Relaxed surfaces of Hf2ClBr6 (C2/m)

Miller indices refer to the conventional cell with roughly a = 6.5 Å, b = 26.4 Å, c = 6.7 Å, beta = 108.2°. A slab's termination, or an adsorbate's site, needn't be the most stable one. Unless it was free, the lattice is the bulk crystal's, which may come from another functional.

A (001) slab (36 Br, 6 Cl and 12 Hf atoms), relaxed in r2SCAN+rVV10 with the first 18 atoms held:
54
Lattice="6.4936 0 0 -3.2468 13.1988 0 0 0 31.0931" pbc="T T F"
Cl 3.415 0 13.863
Br 3.288 3.522 14.039
Br 0.179 5.522 13.954
Br 3.425 7.677 13.954
Br 0.041 9.676 14.039
Br 0.081 1.82 14.066
Br 3.328 11.378 14.066
Hf 4.43 1.502 15.547
Hf 1.184 3.935 15.547
Hf -2.063 9.264 15.547
Hf 1.184 11.696 15.547
Br 2.286 1.82 17.027
Br -0.96 11.378 17.027
Br 5.573 3.522 17.054
Br 2.189 5.522 17.139
Br -1.058 7.677 17.139
Br 2.326 9.676 17.054
Cl 5.446 0 17.23
Cl 5.467 0 7.553
Br 2.245 5.546 7.644
Br -1.002 7.652 7.644
Br 5.351 3.535 7.725
Br 2.104 9.664 7.725
Br 2.146 1.835 7.753
Br -1.101 11.364 7.753
Hf 0.004 1.496 9.234
Hf 3.249 3.96 9.235
Hf 0.002 9.239 9.235
Hf 3.251 11.703 9.234
Br 4.353 1.834 10.716
Br 1.144 3.538 10.739
Br -2.103 9.66 10.739
Br 1.107 11.365 10.716
Br 4.253 5.54 10.832
Br 1.006 7.658 10.832
Cl 1.032 0 10.919
Cl 1.335 0 20.174
Br 4.608 5.54 20.261
Br 1.361 7.658 20.261
Br 4.507 1.834 20.377
Br 1.223 3.538 20.354
Br -2.024 9.66 20.354
Br 1.261 11.365 20.377
Hf 2.363 1.496 21.859
Hf -0.881 3.96 21.858
Hf 2.365 9.239 21.858
Hf -0.884 11.703 21.859
Br 0.221 1.835 23.34
Br 3.468 11.364 23.34
Br 3.51 3.535 23.368
Br 0.122 5.546 23.449
Br 3.369 7.652 23.449
Br 0.263 9.664 23.368
Cl 3.394 0 23.54
